Relaxed crystal structures

Be2Sn2As3P (C2), relaxed in r2SCANh:
{"group": "C2", "cell": {"a": 12.451, "b": 5.55, "c": 5.55, "beta": 116.31}, "sites": [["Be", "4c", 0.1215, 0, 0.3802], ["Sn", "4c", 0.1241, 0.488, 0.8701], ["As", "2a", 0, 0.7944, 0], ["As", "4c", 0.2499, 0.744, 0.6963], ["P", "2b", 0, 0.1967, 0.5]]}

MgSnAsP (I212121), relaxed in r2SCANh:
{"group": "I2_12_12_1", "cell": {"a": 5.946, "b": 6.015, "c": 11.676}, "sites": [["Mg", "4c", 0, 0.25, 0.1173], ["Sn", "4c", 0, 0.25, 0.6233], ["As", "4a", 0.7544, 0, 0.25], ["P", "4b", 0.25, 0.9909, 0]]}

BeSnAsP (Cc), relaxed in r2SCANh:
{"group": "Cc", "cell": {"a": 7.776, "b": 7.776, "c": 6.74, "beta": 124.95}, "sites": [["Be", "4a", 0, 0.1163, 0], ["Sn", "4a", 0.0119, 0.371, 0.5], ["As", "4a", 0.3544, 0.1514, 0.2498], ["P", "4a", 0.4056, 0.3996, 0.7501]]}

MgSnAs2 (I-42d), relaxed in r2SCANh:
{"group": "I-42d", "cell": {"a": 6.084, "c": 11.865}, "sites": [["Mg", "4a", 0, 0, 0], ["Sn", "4b", 0, 0, 0.5], ["As", "8d", 0.2512, 0.25, 0.125]]}

Cs2SnAs2 (Ibam), relaxed in r2SCANh:
{"group": "Ibam", "cell": {"a": 7.803, "b": 14.824, "c": 6.973}, "sites": [["Cs", "8j", 0.162, 0.3536, 0], ["Sn", "4a", 0, 0, 0.25], ["As", "8j", 0.1731, 0.0976, 0]]}

Cd2Sn2As3P (C2), relaxed in r2SCANh:
{"group": "C2", "cell": {"a": 13.305, "b": 6.089, "c": 6.062, "beta": 116.86}, "sites": [["Cd", "4c", 0.1207, 0, 0.8608], ["Sn", "4c", 0.1242, 0.4888, 0.3773], ["As", "2a", 0, 0.7369, 0], ["As", "4c", 0.2503, 0.7406, 0.7475], ["P", "2b", 0, 0.2554, 0.5]]}

MgSnAsP (Cc), relaxed in r2SCANh:
{"group": "Cc", "cell": {"a": 8.464, "b": 8.467, "c": 7.217, "beta": 126.15}, "sites": [["Mg", "4a", 0, 0.117, 0], ["Sn", "4a", 0.0103, 0.3714, 0.4997], ["As", "4a", 0.3821, 0.1258, 0.2504], ["P", "4a", 0.379, 0.3716, 0.7494]]}
